Relaxed structures: Cmmm Nb5B6(010) on I4/mmm Ca4Sb2O(001)

2 cells of Nb5B6(010) on 1 of Ca4Sb2O(001), with [101] along [010]; the film is strained by +5.0% and +0.3% in the plane and −0.9% along its normal. The learned potential PET-MAD placed the film on the substrate, for up to three pairs of terminations. DFT then relaxed up to 6 Å on each side of the interface, with the rest of the substrate held and the rest of the film rigid, and the same atoms of each slab alone.

The interface (24 B, 12 Ca, 20 Nb, 3 O and 6 Sb atoms), relaxed in r2SCAN+rVV10:
65
Lattice="4.679 0 0 0 4.679 0 0 0 57.6" pbc="T T F"
Ca 0 0 6.825
Sb 2.336 2.341 7.061
O 0 4.677 9.294
Ca 0.001 2.338 9.352
Ca 2.338 4.676 9.351
Sb 2.339 2.339 11.618
Ca 0 0 12.041
Ca 2.339 2.339 14.794
Sb 0 0 15.217
Ca 2.339 0 17.481
Ca 0 2.339 17.481
O 2.339 2.339 17.481
Sb 0 0 19.745
Ca 2.339 2.339 20.167
Ca 0 0 22.921
Sb 2.339 2.339 23.343
Ca 2.339 0.002 25.581
O 4.678 0.002 25.554
Ca 0 2.342 25.582
Ca 4.677 0.006 28.019
Sb 2.338 2.345 28.11
Nb 2.337 0.007 30.108
Nb 4.677 2.346 30.108
B 4.677 0.007 30.829
B 2.337 2.347 30.949
B 1.176 1.185 31.865
B 3.499 3.508 31.865
Nb 3.524 1.16 32.603
Nb 1.151 3.534 32.603
Nb 1.168 1.177 34.427
Nb 3.507 3.517 34.427
B 3.507 1.177 35.135
B 1.167 3.517 35.135
B 2.337 0.008 36.103
B 4.677 2.347 36.103
Nb 4.678 0.007 36.994
Nb 2.339 2.347 36.994
B 2.337 0.008 37.886
B 4.677 2.347 37.886
B 3.507 1.178 38.854
B 1.168 3.518 38.854
Nb 1.168 1.178 39.57
Nb 3.507 3.518 39.57
Nb 3.506 1.178 41.386
Nb 1.167 3.517 41.386
B 1.168 1.177 42.097
B 3.507 3.517 42.097
B 4.677 0.009 43.167
B 2.338 2.348 43.167
Nb 2.337 0.008 43.877
Nb 4.677 2.347 43.877
Nb 4.676 0.008 45.694
Nb 2.337 2.348 45.694
B 2.336 0.007 46.407
B 4.676 2.347 46.407
B 3.504 1.176 47.365
B 1.165 3.515 47.365
Nb 1.167 1.175 48.263
Nb 3.506 3.515 48.263
B 3.505 1.176 49.139
B 1.166 3.515 49.139
B 2.336 0.004 50.088
B 4.675 2.343 50.088
Nb 4.675 0.005 50.759
Nb 2.335 2.345 50.759

The slab of I4/mmm Ca4Sb2O(001) alone (12 Ca, 3 O and 6 Sb atoms), relaxed in r2SCAN+rVV10:
21
Lattice="4.679 0 0 0 4.679 0 0 0 34.56" pbc="T T F"
Ca 0 0 6.619
Sb 2.336 2.341 6.855
Ca 0.001 2.338 9.145
O 0 4.677 9.088
Ca 2.338 4.676 9.144
Sb 2.339 2.339 11.412
Ca 0 0 11.834
Ca 2.339 2.339 14.588
Sb 0 0 15.01
Ca 2.339 0 17.274
Ca 0 2.339 17.274
O 2.339 2.339 17.274
Sb 0 0 19.538
Ca 2.339 2.339 19.96
Ca 0 0 22.714
Sb 2.339 2.339 23.136
Ca 0.002 2.337 25.413
Ca 2.341 4.676 25.411
O 0.001 4.676 25.475
Sb 2.34 2.339 27.704
Ca 0.004 4.676 27.941

The strained slab of Cmmm Nb5B6(010) alone (24 B and 20 Nb atoms), relaxed in r2SCAN+rVV10:
44
Lattice="4.679 0 0 0 4.679 0 0 0 33.6" pbc="T T F"
Nb 2.334 0.012 6.494
Nb 4.673 2.351 6.494
B 4.673 0.011 7.164
B 2.333 2.351 7.164
B 1.166 1.183 8.196
B 3.505 3.523 8.196
Nb 3.505 1.183 8.91
Nb 1.165 3.522 8.91
Nb 1.165 1.183 10.753
Nb 3.505 3.523 10.753
B 3.505 1.183 11.456
B 1.165 3.523 11.456
B 2.335 0.014 12.423
B 4.675 2.353 12.423
Nb 4.676 0.013 13.315
Nb 2.336 2.353 13.315
B 2.335 0.014 14.207
B 4.674 2.353 14.207
B 3.505 1.184 15.174
B 1.165 3.524 15.174
Nb 1.165 1.185 15.89
Nb 3.505 3.524 15.89
Nb 3.504 1.184 17.706
Nb 1.164 3.524 17.706
B 1.165 1.183 18.418
B 3.505 3.523 18.418
B 4.675 0.015 19.488
B 2.335 2.355 19.488
Nb 2.335 0.014 20.198
Nb 4.674 2.354 20.198
Nb 4.674 0.014 22.014
Nb 2.334 2.354 22.014
B 2.334 0.013 22.728
B 4.673 2.353 22.728
B 3.502 1.182 23.686
B 1.162 3.522 23.686
Nb 1.164 1.181 24.583
Nb 3.504 3.521 24.583
B 3.503 1.182 25.459
B 1.163 3.521 25.459
B 2.333 0.01 26.409
B 4.673 2.349 26.409
Nb 4.672 0.011 27.08
Nb 2.333 2.351 27.08

The interface (24 B, 12 Ca, 20 Nb, 3 O and 6 Sb atoms), relaxed in r2SCAN+rVV10:
65
Lattice="4.679 0 0 0 4.679 0 0 0 57.6" pbc="T T F"
Ca 0 0 6.856
Sb 2.336 2.341 7.092
O 0 4.677 9.325
Ca 0.001 2.338 9.382
Ca 2.338 4.676 9.381
Sb 2.339 2.339 11.649
Ca 0 0 12.071
Ca 2.339 2.339 14.825
Sb 0 0 15.247
Ca 2.339 0 17.511
Ca 0 2.339 17.511
O 2.339 2.339 17.511
Sb 0 0 19.775
Ca 2.339 2.339 20.197
Ca 0 0 22.952
Sb 2.339 2.339 23.374
O 0.002 0.002 25.58
Ca 2.341 0.001 25.604
Ca 0.001 2.341 25.604
Ca 0.004 0.004 28.037
Sb 2.343 2.343 28.109
Nb 2.344 0.005 30.133
Nb 0.005 2.344 30.133
B 0.005 0.005 30.838
B 2.345 2.345 30.953
B 1.178 1.178 31.794
B 3.511 3.511 31.794
Nb 3.526 1.163 32.7
Nb 1.163 3.526 32.7
B 1.177 1.177 33.591
B 3.513 3.513 33.591
B 0.005 0.005 34.572
B 2.345 2.345 34.556
Nb 2.345 0.005 35.277
Nb 0.005 2.345 35.277
Nb 0.004 0.005 37.093
Nb 2.344 2.344 37.093
B 2.345 0.004 37.804
B 0.005 2.344 37.804
B 3.515 1.175 38.874
B 1.175 3.515 38.874
Nb 1.175 1.175 39.585
Nb 3.514 3.514 39.585
Nb 3.514 1.175 41.401
Nb 1.174 3.514 41.401
B 1.175 1.174 42.117
B 3.514 3.514 42.117
B 0.005 0.004 43.085
B 2.345 2.344 43.085
Nb 2.346 0.004 43.976
Nb 0.007 2.343 43.976
B 0.005 0.004 44.868
B 2.345 2.344 44.868
B 1.175 1.175 45.836
B 3.515 3.514 45.836
Nb 3.515 1.176 46.538
Nb 1.176 3.515 46.538
Nb 1.176 1.172 48.362
Nb 3.515 3.511 48.362
B 3.516 1.173 49.067
B 1.176 3.513 49.067
B 0.004 2.337 50.104
B 2.343 4.677 50.104
Nb 0.003 0 50.771
Nb 2.342 2.34 50.771

The strained slab of Cmmm Nb5B6(010) alone (24 B and 20 Nb atoms), relaxed in r2SCAN+rVV10:
44
Lattice="4.679 0 0 0 4.679 0 0 0 33.6" pbc="T T F"
Nb 2.348 0.008 6.501
Nb 0.008 2.348 6.501
B 0.008 0.008 7.165
B 2.348 2.348 7.165
B 1.178 1.178 8.096
B 3.517 3.517 8.096
Nb 3.517 1.178 9.018
Nb 1.178 3.518 9.018
B 1.178 1.178 9.901
B 3.517 3.518 9.901
B 0.008 0.008 10.874
B 2.348 2.348 10.874
Nb 2.348 0.009 11.586
Nb 0.008 2.348 11.586
Nb 0.007 0.008 13.402
Nb 2.347 2.348 13.402
B 2.348 0.007 14.113
B 0.008 2.347 14.113
B 3.518 1.179 15.183
B 1.178 3.518 15.183
Nb 1.178 1.178 15.893
Nb 3.517 3.517 15.893
Nb 3.517 1.178 17.71
Nb 1.177 3.517 17.71
B 1.178 1.177 18.426
B 3.517 3.517 18.426
B 0.008 0.008 19.394
B 2.348 2.347 19.394
Nb 2.349 0.007 20.285
Nb 0.009 2.347 20.285
B 0.008 0.008 21.177
B 2.348 2.347 21.177
B 1.178 1.178 22.145
B 3.518 3.518 22.145
Nb 3.518 1.179 22.847
Nb 1.179 3.518 22.847
Nb 1.179 1.175 24.671
Nb 3.518 3.515 24.671
B 3.518 1.177 25.376
B 1.179 3.516 25.376
B 2.346 0.001 26.413
B 0.006 2.34 26.413
Nb 0.006 0.003 27.08
Nb 2.345 2.343 27.08
